Relaxed structures: P4/nmm ZrSiSe(001) on Ama2 Sr2GeSe4(010)

6 cells of ZrSiSe(001) on 1 of Sr2GeSe4(010), with [100] along [001]; the film is strained by +3.0% and −4.9% in the plane and +1.3% along its normal. The learned potential PET-MAD placed the film on the substrate, for up to three pairs of terminations. DFT then relaxed up to 6 Å on each side of the interface, with the rest of the substrate held and the rest of the film rigid, and the same atoms of each slab alone.

The interface (8 Ge, 56 Se, 24 Si, 16 Sr and 24 Zr atoms), relaxed in r2SCAN+rVV10:
128
Lattice="7.4389 0 0 0 10.2944 0 0 0 51.2" pbc="T T F"
Sr 0.286 0.104 6.694
Se 5.981 2.559 6.811
Se 1.189 7.544 6.769
Sr 3.903 7.481 8.211
Se 2.924 4.494 8.309
Se 2.708 0.74 8.356
Ge 4.27 2.562 8.405
Ge 0.185 7.567 8.927
Se 6.202 9.454 9.028
Se 6.27 5.707 9.178
Sr 0.462 3.074 9.342
Se 5.234 2.413 10.574
Se 1.916 7.646 10.575
Sr 3.647 10.262 11.342
Sr 3.89 5.057 11.383
Se 1.979 2.574 12.078
Se 5.119 7.721 12.14
Sr 0.406 7.721 13.358
Se 6.375 0.625 13.642
Se 6.375 4.522 13.642
Ge 0.275 2.574 13.726
Ge 3.994 7.721 14.238
Se 2.655 5.773 14.321
Se 2.655 9.669 14.321
Sr 4.126 2.574 14.606
Se 1.399 2.574 15.823
Se 5.699 7.721 15.885
Sr 0.002 0 16.621
Sr 0.002 5.147 16.621
Se 5.699 2.574 17.358
Se 1.399 7.721 17.42
Sr 4.126 7.721 18.637
Se 2.655 0.625 18.922
Se 2.655 4.522 18.922
Ge 3.994 2.574 19.005
Ge 0.275 7.721 19.517
Se 6.375 5.773 19.601
Se 6.375 9.669 19.601
Sr 0.406 2.574 19.885
Se 5.119 2.574 21.102
Se 1.979 7.721 21.165
Sr 3.649 5.108 21.91
Sr 3.843 10.23 21.872
Se 1.93 2.496 22.654
Se 5.198 7.588 22.68
Sr 0.436 8.158 23.94
Se 6.233 0.53 24.058
Se 6.202 4.304 24.207
Ge 0.167 2.39 24.265
Ge 4.193 7.728 24.828
Se 2.671 5.873 24.879
Se 2.859 9.661 24.989
Sr 3.931 2.352 25.106
Se 1.199 2.315 26.398
Se 5.891 7.673 26.453
Sr 0.277 5.181 26.609
Se 3.618 0.092 29.25
Se 3.622 3.521 29.245
Se 7.333 0.085 29.269
Se 7.311 3.551 29.343
Se 3.595 6.936 29.274
Se 7.375 6.924 29.338
Zr 1.761 1.79 30.405
Zr 5.466 1.79 30.422
Zr 5.452 5.24 30.448
Zr 1.771 8.673 30.418
Zr 5.467 8.671 30.388
Zr 1.781 5.236 30.469
Si 1.756 0.091 32.599
Si 5.475 0.079 32.596
Si 3.614 1.8 32.566
Si 7.335 1.8 32.565
Si 1.757 3.507 32.606
Si 5.472 3.517 32.607
Si 3.618 5.234 32.583
Si 7.335 5.234 32.583
Si 1.758 6.955 32.615
Si 5.475 6.958 32.601
Si 3.62 8.667 32.565
Si 7.334 8.667 32.562
Zr 3.616 0.086 34.758
Zr 7.335 0.086 34.758
Zr 3.616 3.518 34.758
Zr 7.335 3.518 34.758
Zr 3.616 6.949 34.758
Zr 7.335 6.949 34.758
Se 1.755 1.802 35.81
Se 5.475 1.802 35.81
Se 1.755 5.234 35.81
Se 5.475 5.234 35.81
Se 1.755 8.665 35.81
Se 5.475 8.665 35.81
Se 3.615 0.087 38.024
Se 7.335 0.087 38.024
Se 3.615 3.518 38.024
Se 7.335 3.518 38.024
Se 3.615 6.95 38.024
Se 7.335 6.95 38.024
Zr 1.756 1.803 39.077
Zr 5.476 1.803 39.077
Zr 1.756 5.234 39.077
Zr 5.476 5.234 39.077
Zr 1.756 8.666 39.077
Zr 5.476 8.666 39.077
Si 3.613 1.804 41.216
Si 7.333 1.804 41.216
Si 3.613 5.236 41.216
Si 7.333 5.236 41.216
Si 3.613 8.667 41.216
Si 7.333 8.667 41.216
Si 1.752 0.087 41.255
Si 5.472 0.087 41.255
Si 1.752 3.518 41.255
Si 5.472 3.518 41.255
Si 1.752 6.95 41.255
Si 5.472 6.95 41.255
Zr 3.615 0.091 43.386
Zr 7.334 0.091 43.386
Zr 3.615 3.522 43.386
Zr 7.334 3.522 43.386
Zr 3.615 6.954 43.386
Zr 7.334 6.954 43.386
Se 1.754 1.807 44.532
Se 5.473 1.807 44.532
Se 1.754 5.238 44.532
Se 5.473 5.238 44.532
Se 1.754 8.67 44.532
Se 5.473 8.67 44.532

The strained slab of P4/nmm ZrSiSe(001) alone (24 Se, 24 Si and 24 Zr atoms), relaxed in r2SCAN+rVV10:
72
Lattice="7.4389 0 0 0 10.2944 0 0 0 28.8" pbc="T T F"
Se 3.614 0.087 6.772
Se 7.333 0.087 6.772
Se 3.614 3.519 6.772
Se 7.333 3.519 6.772
Se 3.614 6.95 6.772
Se 7.333 6.95 6.772
Zr 1.754 1.803 7.911
Zr 5.473 1.803 7.911
Zr 1.754 5.234 7.911
Zr 5.473 5.234 7.911
Zr 1.754 8.666 7.911
Zr 5.473 8.666 7.911
Si 1.754 0.087 10.091
Si 5.473 0.087 10.091
Si 3.613 1.802 10.059
Si 7.333 1.802 10.059
Si 1.754 3.518 10.091
Si 5.473 3.518 10.091
Si 3.613 5.234 10.059
Si 7.333 5.234 10.059
Si 1.754 6.95 10.091
Si 5.473 6.95 10.091
Si 3.613 8.665 10.059
Si 7.333 8.665 10.059
Zr 3.614 0.086 12.243
Zr 7.333 0.086 12.243
Zr 3.614 3.517 12.243
Zr 7.333 3.517 12.243
Zr 3.614 6.949 12.243
Zr 7.333 6.949 12.243
Se 1.754 1.802 13.296
Se 5.473 1.802 13.296
Se 1.754 5.233 13.296
Se 5.473 5.233 13.296
Se 1.754 8.665 13.296
Se 5.473 8.665 13.296
Se 3.614 0.086 15.509
Se 7.333 0.086 15.509
Se 3.614 3.518 15.509
Se 7.333 3.518 15.509
Se 3.614 6.949 15.509
Se 7.333 6.949 15.509
Zr 1.754 1.802 16.562
Zr 5.474 1.802 16.562
Zr 1.754 5.234 16.562
Zr 5.474 5.234 16.562
Zr 1.754 8.665 16.562
Zr 5.474 8.665 16.562
Si 1.751 0.086 18.74
Si 5.47 0.086 18.74
Si 3.611 1.804 18.702
Si 7.331 1.804 18.702
Si 1.751 3.518 18.74
Si 5.47 3.518 18.74
Si 3.611 5.235 18.702
Si 7.331 5.235 18.702
Si 1.751 6.949 18.74
Si 5.47 6.949 18.74
Si 3.611 8.667 18.702
Si 7.331 8.667 18.702
Zr 3.613 0.09 20.872
Zr 7.332 0.09 20.872
Zr 3.613 3.522 20.872
Zr 7.332 3.522 20.872
Zr 3.613 6.953 20.872
Zr 7.332 6.953 20.872
Se 1.752 1.806 22.017
Se 5.472 1.806 22.017
Se 1.752 5.238 22.017
Se 5.472 5.238 22.017
Se 1.752 8.669 22.017
Se 5.472 8.669 22.017
